Relaxed structures: P-3m1 HfS2(0001) on P41212 MgAs4(100)

15 cells of HfS2(0001) on 2 of MgAs4(100), with [11-20] along [010]; the film is strained by +0.8% and −0.8% in the plane and +0.2% along its normal. The learned potential PET-MAD placed the film on the substrate, for up to three pairs of terminations. DFT then relaxed up to 6 Å on each side of the interface, with the rest of the substrate held and the rest of the film rigid, and the same atoms of each slab alone.

The interface (144 As, 60 Hf, 36 Mg and 120 S atoms), relaxed in r2SCAN+rVV10:
360
Lattice="-10.801 0 0 -5.4005 -15.8457 0 0 0 61.44" pbc="T T F"
As -7.638 -2.043 6.9
As -2.237 -2.043 6.9
Mg -9.094 -4.253 7.104
Mg -3.693 -4.253 7.104
As -7.94 -6.456 7.62
As -2.539 -6.456 7.62
As -15.847 -15.626 8.143
As -10.447 -15.626 8.143
As -11.386 -3.358 8.104
As -5.986 -3.358 8.104
As -8.383 -0.866 8.906
As -2.982 -0.866 8.906
Mg -9.628 -7.772 9.164
Mg -4.228 -7.772 9.164
As -10.937 -13.681 9.271
As -5.537 -13.681 9.271
As -7.321 -4.952 9.445
As -1.92 -4.952 9.445
As -11.313 -9.889 9.585
As -5.912 -9.889 9.585
As -10.316 -2.037 9.885
As -4.915 -2.037 9.885
As -14.354 -12.554 10.127
As -8.953 -12.554 10.127
As -10.727 -5.83 10.522
As -5.326 -5.83 10.522
As -13.034 -8.683 10.793
As -7.634 -8.683 10.793
Mg -11.877 -15.803 10.876
Mg -6.476 -15.803 10.876
As -10.424 -11.103 11.488
As -5.023 -11.103 11.488
Mg -9.123 -3.95 11.512
Mg -3.722 -3.95 11.512
As -13.396 -13.866 11.929
As -7.996 -13.866 11.929
As -11.736 -7.173 12.238
As -6.336 -7.173 12.238
As -7.536 -1.96 12.383
As -2.136 -1.96 12.383
As -14.039 -9.904 12.626
As -8.639 -9.904 12.626
As -15.256 -15.1 12.863
As -9.855 -15.1 12.863
As -8.224 -5.942 13.04
As -2.824 -5.942 13.04
As -11.162 -3.215 13.448
As -5.761 -3.215 13.448
Mg -12.435 -11.884 13.568
Mg -7.035 -11.884 13.568
Mg -9.735 -7.923 14.136
Mg -4.334 -7.923 14.136
As -8.461 -0.746 14.256
As -3.061 -0.746 14.256
As -10.925 -13.865 14.664
As -5.524 -13.865 14.664
As -7.155 -4.708 14.842
As -1.754 -4.708 14.842
As -11.339 -9.903 15.079
As -5.939 -9.903 15.079
As -10.263 -1.98 15.326
As -4.862 -1.98 15.326
As -14.447 -12.63 15.563
As -9.047 -12.63 15.563
As -10.677 -5.942 15.74
As -5.277 -5.942 15.74
As -13.141 -8.669 16.148
As -7.74 -8.669 16.148
Mg -6.467 0 16.268
Mg -1.066 0 16.268
Mg -9.167 -3.961 16.836
Mg -3.766 -3.961 16.836
As -10.441 -11.138 16.957
As -5.04 -11.138 16.957
As -13.378 -13.865 17.364
As -7.977 -13.865 17.364
As -11.747 -7.177 17.542
As -6.346 -7.177 17.542
As -7.563 -1.981 17.779
As -2.162 -1.981 17.779
As -14.039 -9.904 18.026
As -8.639 -9.904 18.026
As -15.256 -15.1 18.263
As -9.855 -15.1 18.263
As -8.224 -5.942 18.441
As -2.824 -5.942 18.441
As -11.162 -3.215 18.848
As -5.761 -3.215 18.848
Mg -12.435 -11.884 18.969
Mg -7.035 -11.884 18.969
Mg -9.735 -7.923 19.537
Mg -4.334 -7.923 19.537
As -8.461 -0.746 19.657
As -3.061 -0.746 19.657
As -10.925 -13.865 20.065
As -5.524 -13.865 20.065
As -7.155 -4.708 20.242
As -1.754 -4.708 20.242
As -11.339 -9.903 20.479
As -5.939 -9.903 20.479
As -10.263 -1.98 20.726
As -4.862 -1.98 20.726
As -14.447 -12.63 20.963
As -9.047 -12.63 20.963
As -10.677 -5.942 21.141
As -5.277 -5.942 21.141
As -13.141 -8.669 21.549
As -7.74 -8.669 21.549
Mg -6.467 0 21.669
Mg -1.066 0 21.669
Mg -9.167 -3.961 22.237
Mg -3.766 -3.961 22.237
As -10.441 -11.138 22.357
As -5.04 -11.138 22.357
As -13.378 -13.865 22.765
As -7.977 -13.865 22.765
As -11.747 -7.177 22.942
As -6.346 -7.177 22.942
As -7.563 -1.981 23.179
As -2.162 -1.981 23.179
As -14.039 -9.904 23.427
As -8.639 -9.904 23.427
As -15.256 -15.1 23.663
As -9.855 -15.1 23.663
As -8.224 -5.942 23.841
As -2.824 -5.942 23.841
As -11.162 -3.215 24.249
As -5.761 -3.215 24.249
Mg -12.435 -11.884 24.369
Mg -7.035 -11.884 24.369
Mg -9.735 -7.923 24.937
Mg -4.334 -7.923 24.937
As -8.461 -0.746 25.057
As -3.061 -0.746 25.057
As -10.925 -13.865 25.465
As -5.524 -13.865 25.465
As -7.155 -4.708 25.643
As -1.754 -4.708 25.643
As -5.897 -9.931 25.904
As -11.363 -9.833 25.968
As -10.241 -1.983 26.127
As -4.853 -1.992 26.11
As -14.422 -12.653 26.276
As -9.039 -12.668 26.376
As -5.321 -5.989 26.526
As -10.756 -5.981 26.652
Mg -6.437 -15.811 27.006
As -7.713 -8.746 27.021
Mg -6.442 -0.023 26.98
As -13.178 -8.65 27.139
Mg -3.68 -4.003 27.44
As -4.905 -11.152 27.745
Mg -9.245 -4.025 27.676
As -10.305 -11.075 27.759
As -13.375 -13.966 27.999
As -8.136 -14.025 28.154
As -6.307 -7.247 28.375
As -2.174 -1.885 28.355
As -11.886 -7.069 28.562
As -7.518 -2.014 28.662
As -15.318 -14.999 28.993
As -14.048 -9.918 29.018
As -8.54 -9.926 28.974
As -10.166 -15.001 29.176
Mg -12.264 -11.954 29.342
As -8.326 -6.227 29.3
As -3.125 -5.879 29.276
As -5.623 -3.438 29.329
Mg -6.845 -12.085 29.419
As -11.383 -3.194 29.609
As -3.168 -0.77 30.251
As -7.653 -4.294 30.386
As -8.621 -0.701 30.423
As -5.114 -13.618 30.931
As -10.839 -13.516 30.981
As -2.285 -4.368 31.005
As -4.28 -2.72 31.253
As -10.368 -2.012 31.458
Mg -13.313 -14.201 31.657
Mg -6.479 -15.707 31.797
S -13.069 -13.055 34.018
S -9.452 -13.033 34.022
S -4.052 -9.852 33.982
S -11.256 -9.844 33.96
S -7.644 -9.846 33.967
S -13.059 -6.63 34.04
S -9.457 -6.622 34
S -5.827 -6.624 34.018
S -5.847 -13.049 34.083
S -11.273 -3.471 34.149
S -7.64 -3.441 34.091
S -9.461 -0.301 34.143
S -5.859 -0.33 34.101
S -2.209 -0.325 34.098
S -4.026 -3.477 34.198
Hf -11.22 -11.912 35.439
Hf -7.662 -11.93 35.447
Hf -13.05 -8.766 35.417
Hf -9.449 -8.754 35.391
Hf -5.857 -8.759 35.412
Hf -9.468 -15.07 35.523
Hf -4.076 -11.904 35.48
Hf -11.248 -5.616 35.504
Hf -7.646 -5.593 35.463
Hf -4.05 -5.62 35.543
Hf -13.037 -15.126 35.591
Hf -5.83 -15.08 35.649
Hf -2.238 -2.478 35.64
Hf -9.446 -2.448 35.57
Hf -5.838 -2.433 35.589
S -11.248 -13.992 36.941
S -13.04 -10.877 36.868
S -9.456 -10.844 36.869
S -5.867 -10.849 36.89
S -11.245 -7.75 36.881
S -4.053 -7.759 36.901
S -7.658 -7.727 36.861
S -9.437 -4.571 36.95
S -14.822 -13.985 36.985
S -7.673 -14.005 36.964
S -5.873 -4.572 36.967
S -2.235 -4.593 37.005
S -11.237 -1.358 37.027
S -7.652 -1.366 37.013
S -4.039 -1.316 36.989
S -13.051 -12.975 39.952
S -9.45 -12.975 39.952
S -5.85 -12.975 39.952
S -11.251 -9.805 39.952
S -7.65 -9.805 39.952
S -4.05 -9.805 39.952
S -13.051 -6.636 39.952
S -9.45 -6.636 39.952
S -5.85 -6.636 39.952
S -11.251 -3.467 39.952
S -7.65 -3.467 39.952
S -4.05 -3.467 39.952
S -9.45 -0.298 39.952
S -5.85 -0.298 39.952
S -2.25 -0.298 39.952
Hf -13.048 -15.082 41.39
Hf -9.448 -15.082 41.39
Hf -5.848 -15.082 41.39
Hf -14.849 -11.913 41.39
Hf -11.248 -11.913 41.39
Hf -7.648 -11.913 41.39
Hf -13.048 -8.744 41.39
Hf -9.448 -8.744 41.39
Hf -5.848 -8.744 41.39
Hf -11.248 -5.575 41.39
Hf -7.648 -5.575 41.39
Hf -4.048 -5.575 41.39
Hf -9.448 -2.406 41.39
Hf -5.848 -2.406 41.39
Hf -2.247 -2.406 41.39
S -14.85 -14.018 42.826
S -11.249 -14.018 42.826
S -7.649 -14.018 42.826
S -13.05 -10.849 42.826
S -9.449 -10.849 42.826
S -5.849 -10.849 42.826
S -11.249 -7.68 42.826
S -7.649 -7.68 42.826
S -4.049 -7.68 42.826
S -9.449 -4.511 42.826
S -5.849 -4.511 42.826
S -2.249 -4.511 42.826
S -11.249 -1.341 42.826
S -7.649 -1.341 42.826
S -4.049 -1.341 42.826
S -13.051 -12.975 45.852
S -9.45 -12.975 45.852
S -5.85 -12.975 45.852
S -11.251 -9.805 45.852
S -7.65 -9.805 45.852
S -4.05 -9.805 45.852
S -13.051 -6.636 45.852
S -9.45 -6.636 45.852
S -5.85 -6.636 45.852
S -11.251 -3.467 45.852
S -7.65 -3.467 45.852
S -4.05 -3.467 45.852
S -9.45 -0.298 45.852
S -5.85 -0.298 45.852
S -2.25 -0.298 45.852
Hf -13.048 -15.082 47.289
Hf -9.448 -15.082 47.289
Hf -5.848 -15.082 47.289
Hf -14.849 -11.913 47.289
Hf -11.248 -11.913 47.289
Hf -7.648 -11.913 47.289
Hf -13.048 -8.744 47.289
Hf -9.448 -8.744 47.289
Hf -5.848 -8.744 47.289
Hf -11.248 -5.575 47.289
Hf -7.648 -5.575 47.289
Hf -4.048 -5.575 47.289
Hf -9.448 -2.406 47.289
Hf -5.848 -2.406 47.289
Hf -2.247 -2.406 47.289
S -14.85 -14.018 48.726
S -11.249 -14.018 48.726
S -7.649 -14.018 48.726
S -13.05 -10.849 48.726
S -9.449 -10.849 48.726
S -5.849 -10.849 48.726
S -11.249 -7.68 48.726
S -7.649 -7.68 48.726
S -4.049 -7.68 48.726
S -9.449 -4.511 48.726
S -5.849 -4.511 48.726
S -2.249 -4.511 48.726
S -11.249 -1.341 48.726
S -7.649 -1.341 48.726
S -4.049 -1.341 48.726
S -13.054 -12.952 51.735
S -9.454 -12.952 51.735
S -5.854 -12.952 51.735
S -11.254 -9.783 51.735
S -7.654 -9.783 51.735
S -4.054 -9.783 51.735
S -9.454 -6.614 51.735
S -5.854 -6.614 51.735
S -2.253 -6.614 51.735
S -11.254 -3.445 51.735
S -7.654 -3.445 51.735
S -4.053 -3.445 51.735
S -9.454 -0.276 51.735
S -5.854 -0.276 51.735
S -2.253 -0.276 51.735
Hf -13.053 -15.055 53.17
Hf -9.453 -15.055 53.17
Hf -5.853 -15.055 53.17
Hf -11.253 -11.886 53.17
Hf -7.653 -11.886 53.17
Hf -4.052 -11.886 53.17
Hf -13.053 -8.717 53.17
Hf -9.453 -8.717 53.17
Hf -5.853 -8.717 53.17
Hf -11.253 -5.548 53.17
Hf -7.653 -5.548 53.17
Hf -4.052 -5.548 53.17
Hf -9.453 -2.379 53.17
Hf -5.853 -2.379 53.17
Hf -2.252 -2.379 53.17
S -14.851 -13.995 54.605
S -11.251 -13.995 54.605
S -7.651 -13.995 54.605
S -13.051 -10.826 54.605
S -9.451 -10.826 54.605
S -5.851 -10.826 54.605
S -11.251 -7.657 54.605
S -7.651 -7.657 54.605
S -4.05 -7.657 54.605
S -9.451 -4.488 54.605
S -5.851 -4.488 54.605
S -2.25 -4.488 54.605
S -7.651 -1.319 54.605
S -4.05 -1.319 54.605
S -0.45 -1.319 54.605

The strained slab of P-3m1 HfS2(0001) alone (60 Hf and 120 S atoms), relaxed in r2SCAN+rVV10:
180
Lattice="-10.801 0 0 -5.4005 -15.8457 0 0 0 33.6" pbc="T T F"
S -13.057 -12.99 6.539
S -9.457 -12.991 6.539
S -5.856 -12.99 6.54
S -11.257 -9.821 6.539
S -7.657 -9.821 6.538
S -4.056 -9.82 6.54
S -13.057 -6.652 6.541
S -9.456 -6.651 6.54
S -5.857 -6.651 6.541
S -11.257 -3.483 6.541
S -7.656 -3.484 6.542
S -4.056 -3.483 6.54
S -9.456 -0.314 6.54
S -5.856 -0.314 6.54
S -2.256 -0.315 6.54
Hf -13.054 -15.094 7.976
Hf -9.453 -15.095 7.975
Hf -5.854 -15.094 7.975
Hf -14.855 -11.925 7.975
Hf -11.255 -11.926 7.973
Hf -7.655 -11.926 7.974
Hf -13.055 -8.757 7.976
Hf -9.455 -8.757 7.975
Hf -5.853 -8.756 7.973
Hf -11.255 -5.588 7.975
Hf -7.655 -5.588 7.979
Hf -4.055 -5.586 7.976
Hf -9.453 -2.418 7.976
Hf -5.854 -2.418 7.975
Hf -2.253 -2.418 7.977
S -14.857 -14.031 9.409
S -11.256 -14.03 9.409
S -7.657 -14.031 9.409
S -13.057 -10.862 9.409
S -9.457 -10.863 9.409
S -5.856 -10.862 9.408
S -11.257 -7.693 9.41
S -7.656 -7.694 9.409
S -4.056 -7.693 9.409
S -9.457 -4.524 9.411
S -5.856 -4.524 9.411
S -2.256 -4.524 9.41
S -11.256 -1.354 9.41
S -7.655 -1.355 9.41
S -4.057 -1.354 9.41
S -13.053 -12.961 12.409
S -9.453 -12.961 12.409
S -5.853 -12.961 12.409
S -11.253 -9.792 12.409
S -7.653 -9.792 12.409
S -4.052 -9.792 12.409
S -13.053 -6.623 12.409
S -9.453 -6.623 12.409
S -5.853 -6.623 12.409
S -11.253 -3.454 12.409
S -7.653 -3.454 12.409
S -4.052 -3.454 12.409
S -9.453 -0.285 12.409
S -5.853 -0.285 12.409
S -2.252 -0.285 12.409
Hf -13.051 -15.069 13.846
Hf -9.45 -15.069 13.846
Hf -5.85 -15.069 13.846
Hf -14.851 -11.9 13.846
Hf -11.251 -11.9 13.846
Hf -7.65 -11.9 13.846
Hf -13.051 -8.731 13.846
Hf -9.45 -8.731 13.846
Hf -5.85 -8.731 13.846
Hf -11.251 -5.561 13.846
Hf -7.65 -5.561 13.846
Hf -4.05 -5.561 13.846
Hf -9.45 -2.392 13.846
Hf -5.85 -2.392 13.846
Hf -2.25 -2.392 13.846
S -14.852 -14.005 15.283
S -11.252 -14.005 15.283
S -7.652 -14.005 15.283
S -13.052 -10.835 15.283
S -9.452 -10.835 15.283
S -5.851 -10.835 15.283
S -11.252 -7.666 15.283
S -7.652 -7.666 15.283
S -4.051 -7.666 15.283
S -9.452 -4.497 15.283
S -5.851 -4.497 15.283
S -2.251 -4.497 15.283
S -11.252 -1.328 15.283
S -7.652 -1.328 15.283
S -4.051 -1.328 15.283
S -13.053 -12.961 18.308
S -9.453 -12.961 18.308
S -5.853 -12.961 18.308
S -11.253 -9.792 18.308
S -7.653 -9.792 18.308
S -4.052 -9.792 18.308
S -13.053 -6.623 18.308
S -9.453 -6.623 18.308
S -5.853 -6.623 18.308
S -11.253 -3.454 18.308
S -7.653 -3.454 18.308
S -4.052 -3.454 18.308
S -9.453 -0.285 18.308
S -5.853 -0.285 18.308
S -2.252 -0.285 18.308
Hf -13.051 -15.069 19.746
Hf -9.45 -15.069 19.746
Hf -5.85 -15.069 19.746
Hf -14.851 -11.9 19.746
Hf -11.251 -11.9 19.746
Hf -7.65 -11.9 19.746
Hf -13.051 -8.731 19.746
Hf -9.45 -8.731 19.746
Hf -5.85 -8.731 19.746
Hf -11.251 -5.561 19.746
Hf -7.65 -5.561 19.746
Hf -4.05 -5.561 19.746
Hf -9.45 -2.392 19.746
Hf -5.85 -2.392 19.746
Hf -2.25 -2.392 19.746
S -14.852 -14.005 21.182
S -11.252 -14.005 21.182
S -7.652 -14.005 21.182
S -13.052 -10.835 21.182
S -9.452 -10.835 21.182
S -5.851 -10.835 21.182
S -11.252 -7.666 21.182
S -7.652 -7.666 21.182
S -4.051 -7.666 21.182
S -9.452 -4.497 21.182
S -5.851 -4.497 21.182
S -2.251 -4.497 21.182
S -11.252 -1.328 21.182
S -7.652 -1.328 21.182
S -4.051 -1.328 21.182
S -13.057 -12.939 24.192
S -9.457 -12.939 24.192
S -5.856 -12.939 24.192
S -11.257 -9.77 24.192
S -7.656 -9.77 24.192
S -4.056 -9.77 24.192
S -9.457 -6.601 24.192
S -5.856 -6.601 24.192
S -2.256 -6.601 24.192
S -11.257 -3.432 24.192
S -7.656 -3.432 24.192
S -4.056 -3.432 24.192
S -9.456 -0.262 24.192
S -5.856 -0.262 24.192
S -2.256 -0.262 24.192
Hf -13.056 -15.042 25.627
Hf -9.455 -15.042 25.627
Hf -5.855 -15.042 25.627
Hf -11.256 -11.873 25.627
Hf -7.655 -11.873 25.627
Hf -4.055 -11.873 25.627
Hf -13.056 -8.704 25.627
Hf -9.455 -8.704 25.627
Hf -5.855 -8.704 25.627
Hf -11.256 -5.534 25.627
Hf -7.655 -5.534 25.627
Hf -4.055 -5.534 25.627
Hf -9.455 -2.365 25.627
Hf -5.855 -2.365 25.627
Hf -2.255 -2.365 25.627
S -14.854 -13.982 27.062
S -11.254 -13.982 27.062
S -7.653 -13.982 27.062
S -13.054 -10.813 27.062
S -9.453 -10.813 27.062
S -5.853 -10.813 27.062
S -11.254 -7.644 27.062
S -7.653 -7.644 27.062
S -4.053 -7.644 27.062
S -9.453 -4.475 27.062
S -5.853 -4.475 27.062
S -2.253 -4.475 27.062
S -7.653 -1.305 27.062
S -4.053 -1.305 27.062
S -0.453 -1.305 27.062

The interface (144 As, 60 Hf, 36 Mg and 120 S atoms), relaxed in r2SCAN+rVV10:
360
Lattice="-10.801 0 0 -5.4005 -15.8457 0 0 0 64" pbc="T T F"
As -13.469 -13.335 7.737
As -8.069 -13.335 7.737
Mg -11.98 -15.441 7.816
Mg -6.579 -15.441 7.816
As -7.58 -1.991 8.226
As -2.18 -1.991 8.226
As -14.997 -14.845 8.775
As -9.597 -14.845 8.775
As -11.202 -3.263 9.305
As -5.802 -3.263 9.305
Mg -12.536 -12.036 9.84
Mg -7.136 -12.036 9.84
As -8.399 -0.723 10.129
As -2.998 -0.723 10.129
As -10.861 -13.893 10.616
As -5.461 -13.893 10.616
As -7.161 -4.624 10.791
As -1.76 -4.624 10.791
As -11.331 -9.862 10.907
As -5.93 -9.862 10.907
As -10.203 -1.982 11.129
As -4.802 -1.982 11.129
As -14.494 -12.624 11.575
As -9.093 -12.624 11.575
As -10.765 -5.875 11.572
As -5.365 -5.875 11.572
As -13.175 -8.65 11.952
As -7.775 -8.65 11.952
Mg -6.434 -0.062 12.104
Mg -1.033 -0.062 12.104
Mg -9.114 -3.938 12.652
Mg -3.714 -3.938 12.652
As -10.506 -11.085 12.833
As -5.106 -11.085 12.833
As -13.354 -13.896 13.273
As -7.954 -13.896 13.273
As -11.749 -7.168 13.359
As -6.348 -7.168 13.359
As -7.545 -1.983 13.634
As -2.144 -1.983 13.634
As -14.039 -9.904 13.866
As -8.639 -9.904 13.866
As -15.256 -15.1 14.103
As -9.855 -15.1 14.103
As -8.224 -5.942 14.28
As -2.824 -5.942 14.28
As -11.162 -3.215 14.688
As -5.761 -3.215 14.688
Mg -12.435 -11.884 14.809
Mg -7.035 -11.884 14.809
Mg -9.735 -7.923 15.376
Mg -4.334 -7.923 15.376
As -8.461 -0.746 15.497
As -3.061 -0.746 15.497
As -10.925 -13.865 15.904
As -5.524 -13.865 15.904
As -7.155 -4.708 16.082
As -1.754 -4.708 16.082
As -11.339 -9.903 16.319
As -5.939 -9.903 16.319
As -10.263 -1.98 16.566
As -4.862 -1.98 16.566
As -14.447 -12.63 16.803
As -9.047 -12.63 16.803
As -10.677 -5.942 16.981
As -5.277 -5.942 16.981
As -13.141 -8.669 17.389
As -7.74 -8.669 17.389
Mg -6.467 0 17.509
Mg -1.066 0 17.509
Mg -9.167 -3.961 18.077
Mg -3.766 -3.961 18.077
As -10.441 -11.138 18.197
As -5.04 -11.138 18.197
As -13.378 -13.865 18.605
As -7.977 -13.865 18.605
As -11.747 -7.177 18.782
As -6.346 -7.177 18.782
As -7.563 -1.981 19.019
As -2.162 -1.981 19.019
As -14.039 -9.904 19.267
As -8.639 -9.904 19.267
As -15.256 -15.1 19.503
As -9.855 -15.1 19.503
As -8.224 -5.942 19.681
As -2.824 -5.942 19.681
As -11.162 -3.215 20.089
As -5.761 -3.215 20.089
Mg -12.435 -11.884 20.209
Mg -7.035 -11.884 20.209
Mg -9.735 -7.923 20.777
Mg -4.334 -7.923 20.777
As -8.461 -0.746 20.897
As -3.061 -0.746 20.897
As -10.925 -13.865 21.305
As -5.524 -13.865 21.305
As -7.155 -4.708 21.483
As -1.754 -4.708 21.483
As -11.339 -9.903 21.72
As -5.939 -9.903 21.72
As -10.263 -1.98 21.967
As -4.862 -1.98 21.967
As -14.447 -12.63 22.204
As -9.047 -12.63 22.204
As -10.677 -5.942 22.381
As -5.277 -5.942 22.381
As -13.141 -8.669 22.789
As -7.74 -8.669 22.789
Mg -6.467 0 22.909
Mg -1.066 0 22.909
Mg -9.167 -3.961 23.477
Mg -3.766 -3.961 23.477
As -10.441 -11.138 23.598
As -5.04 -11.138 23.598
As -13.378 -13.865 24.005
As -7.977 -13.865 24.005
As -11.747 -7.177 24.183
As -6.346 -7.177 24.183
As -7.563 -1.981 24.42
As -2.162 -1.981 24.42
As -14.039 -9.904 24.667
As -8.639 -9.904 24.667
As -15.256 -15.1 24.904
As -9.855 -15.1 24.904
As -8.224 -5.942 25.082
As -2.824 -5.942 25.082
As -11.162 -3.215 25.489
As -5.761 -3.215 25.489
Mg -12.435 -11.884 25.61
Mg -7.035 -11.884 25.61
Mg -9.735 -7.923 26.177
Mg -4.334 -7.923 26.177
As -8.461 -0.746 26.298
As -3.061 -0.746 26.298
As -10.925 -13.865 26.706
As -5.524 -13.865 26.706
As -7.155 -4.708 26.883
As -1.754 -4.708 26.883
As -5.931 -9.921 27.149
As -11.33 -9.926 27.157
As -10.235 -1.993 27.363
As -4.837 -1.992 27.361
As -14.468 -12.578 27.595
As -9.064 -12.596 27.607
As -10.654 -5.923 27.732
As -5.257 -5.926 27.735
As -7.795 -8.751 28.193
As -13.193 -8.748 28.198
Mg -6.462 -0.039 28.287
Mg -1.05 -0.039 28.284
Mg -9.115 -3.93 28.885
Mg -3.737 -3.933 28.892
As -10.453 -11.174 29.066
As -5.059 -11.167 29.059
As -11.777 -7.189 29.449
As -6.375 -7.2 29.448
As -13.4 -13.685 29.521
As -8.01 -13.74 29.521
As -2.109 -1.97 29.828
As -7.471 -1.976 29.853
As -14.989 -15.276 29.958
As -9.63 -15.288 30.011
As -13.952 -10.036 30.125
As -8.534 -10.05 30.121
As -8.146 -5.915 30.443
As -2.769 -5.93 30.443
As -11.075 -3.221 30.843
As -5.623 -3.203 30.885
Mg -9.783 -7.918 31.095
Mg -4.402 -7.902 31.139
As -8.396 -0.673 31.702
As -2.973 -0.681 31.72
As -12.323 -4.876 32.228
As -6.853 -4.877 32.215
As -10.312 -1.861 32.678
As -4.84 -1.891 32.755
As -10.522 -6.251 33.012
As -5.103 -6.24 33.065
Mg -9.097 -4.065 33.423
Mg -3.695 -4.086 33.783
S -14.497 -13.283 35.735
S -10.889 -13.29 35.725
S -7.288 -13.285 35.733
S -12.691 -10.083 35.745
S -9.091 -10.088 35.729
S -5.485 -10.081 35.745
S -10.905 -6.898 35.805
S -7.27 -6.903 35.812
S -1.938 -3.803 35.824
S -7.299 -0.652 35.798
S -10.888 -0.634 35.821
S -3.689 -0.643 35.797
S -3.687 -6.902 35.868
S -9.078 -3.793 35.888
S -5.468 -3.804 35.868
Hf -12.684 -14.333 37.166
Hf -9.093 -14.333 37.178
Hf -5.494 -14.321 37.19
Hf -14.483 -11.165 37.188
Hf -10.887 -11.163 37.178
Hf -7.295 -11.161 37.177
Hf -12.668 -8.017 37.239
Hf -9.105 -8.003 37.201
Hf -5.49 -8.04 37.252
Hf -10.907 -4.906 37.334
Hf -7.27 -4.895 37.347
Hf -5.493 -1.653 37.283
Hf -9.094 -1.618 37.312
Hf -1.887 -1.639 37.279
Hf -3.693 -4.865 37.407
S -10.891 -15.369 38.648
S -12.687 -12.239 38.611
S -9.087 -12.233 38.611
S -5.493 -12.225 38.619
S -14.485 -15.356 38.663
S -7.297 -15.37 38.654
S -10.877 -9.116 38.655
S -7.307 -9.095 38.66
S -3.682 -9.102 38.675
S -9.091 -5.925 38.723
S -10.902 -2.742 38.697
S -7.292 -2.728 38.708
S -3.685 -2.7 38.732
S -5.498 -5.953 38.764
S -12.688 -5.933 38.76
S -14.485 -13.325 41.687
S -10.885 -13.325 41.687
S -7.284 -13.325 41.687
S -12.685 -10.156 41.687
S -9.084 -10.156 41.687
S -5.484 -10.156 41.687
S -10.885 -6.987 41.687
S -7.284 -6.987 41.687
S -3.684 -6.987 41.687
S -9.084 -3.818 41.687
S -5.484 -3.818 41.687
S -1.884 -3.818 41.687
S -10.885 -0.648 41.687
S -7.284 -0.648 41.687
S -3.684 -0.648 41.687
Hf -12.682 -14.386 43.124
Hf -9.082 -14.386 43.124
Hf -5.482 -14.386 43.124
Hf -14.482 -11.217 43.124
Hf -10.882 -11.217 43.124
Hf -7.282 -11.217 43.124
Hf -12.682 -8.048 43.124
Hf -9.082 -8.048 43.124
Hf -5.482 -8.048 43.124
Hf -10.882 -4.879 43.124
Hf -7.282 -4.879 43.124
Hf -3.682 -4.879 43.124
Hf -9.082 -1.71 43.124
Hf -5.482 -1.71 43.124
Hf -1.881 -1.71 43.124
S -14.484 -15.451 44.561
S -10.883 -15.451 44.561
S -7.283 -15.451 44.561
S -12.684 -12.282 44.561
S -9.083 -12.282 44.561
S -5.483 -12.282 44.561
S -10.883 -9.113 44.561
S -7.283 -9.113 44.561
S -3.683 -9.113 44.561
S -12.684 -5.943 44.561
S -9.083 -5.943 44.561
S -5.483 -5.943 44.561
S -10.883 -2.774 44.561
S -7.283 -2.774 44.561
S -3.683 -2.774 44.561
S -14.485 -13.325 47.587
S -10.885 -13.325 47.587
S -7.284 -13.325 47.587
S -12.685 -10.156 47.587
S -9.084 -10.156 47.587
S -5.484 -10.156 47.587
S -10.885 -6.987 47.587
S -7.284 -6.987 47.587
S -3.684 -6.987 47.587
S -9.084 -3.818 47.587
S -5.484 -3.818 47.587
S -1.884 -3.818 47.587
S -10.885 -0.648 47.587
S -7.284 -0.648 47.587
S -3.684 -0.648 47.587
Hf -12.682 -14.386 49.024
Hf -9.082 -14.386 49.024
Hf -5.482 -14.386 49.024
Hf -14.482 -11.217 49.024
Hf -10.882 -11.217 49.024
Hf -7.282 -11.217 49.024
Hf -12.682 -8.048 49.024
Hf -9.082 -8.048 49.024
Hf -5.482 -8.048 49.024
Hf -10.882 -4.879 49.024
Hf -7.282 -4.879 49.024
Hf -3.682 -4.879 49.024
Hf -9.082 -1.71 49.024
Hf -5.482 -1.71 49.024
Hf -1.881 -1.71 49.024
S -14.484 -15.451 50.461
S -10.883 -15.451 50.461
S -7.283 -15.451 50.461
S -12.684 -12.282 50.461
S -9.083 -12.282 50.461
S -5.483 -12.282 50.461
S -10.883 -9.113 50.461
S -7.283 -9.113 50.461
S -3.683 -9.113 50.461
S -12.684 -5.943 50.461
S -9.083 -5.943 50.461
S -5.483 -5.943 50.461
S -10.883 -2.774 50.461
S -7.283 -2.774 50.461
S -3.683 -2.774 50.461
S -14.489 -13.347 53.47
S -10.888 -13.347 53.47
S -7.288 -13.347 53.47
S -12.688 -10.178 53.47
S -9.088 -10.178 53.47
S -5.488 -10.178 53.47
S -10.888 -7.009 53.47
S -7.288 -7.009 53.47
S -3.688 -7.009 53.47
S -9.088 -3.84 53.47
S -5.488 -3.84 53.47
S -1.887 -3.84 53.47
S -10.888 -0.671 53.47
S -7.288 -0.671 53.47
S -3.687 -0.671 53.47
Hf -12.687 -14.414 54.905
Hf -9.087 -14.414 54.905
Hf -5.487 -14.414 54.905
Hf -14.487 -11.245 54.905
Hf -10.887 -11.245 54.905
Hf -7.287 -11.245 54.905
Hf -12.687 -8.075 54.905
Hf -9.087 -8.075 54.905
Hf -5.487 -8.075 54.905
Hf -10.887 -4.906 54.905
Hf -7.287 -4.906 54.905
Hf -3.686 -4.906 54.905
Hf -9.087 -1.737 54.905
Hf -5.487 -1.737 54.905
Hf -1.886 -1.737 54.905
S -14.485 -15.473 56.34
S -10.885 -15.473 56.34
S -7.285 -15.473 56.34
S -12.685 -12.304 56.34
S -9.085 -12.304 56.34
S -5.485 -12.304 56.34
S -10.885 -9.135 56.34
S -7.285 -9.135 56.34
S -3.684 -9.135 56.34
S -12.685 -5.966 56.34
S -9.085 -5.966 56.34
S -5.484 -5.966 56.34
S -10.885 -2.797 56.34
S -7.285 -2.797 56.34
S -3.684 -2.797 56.34
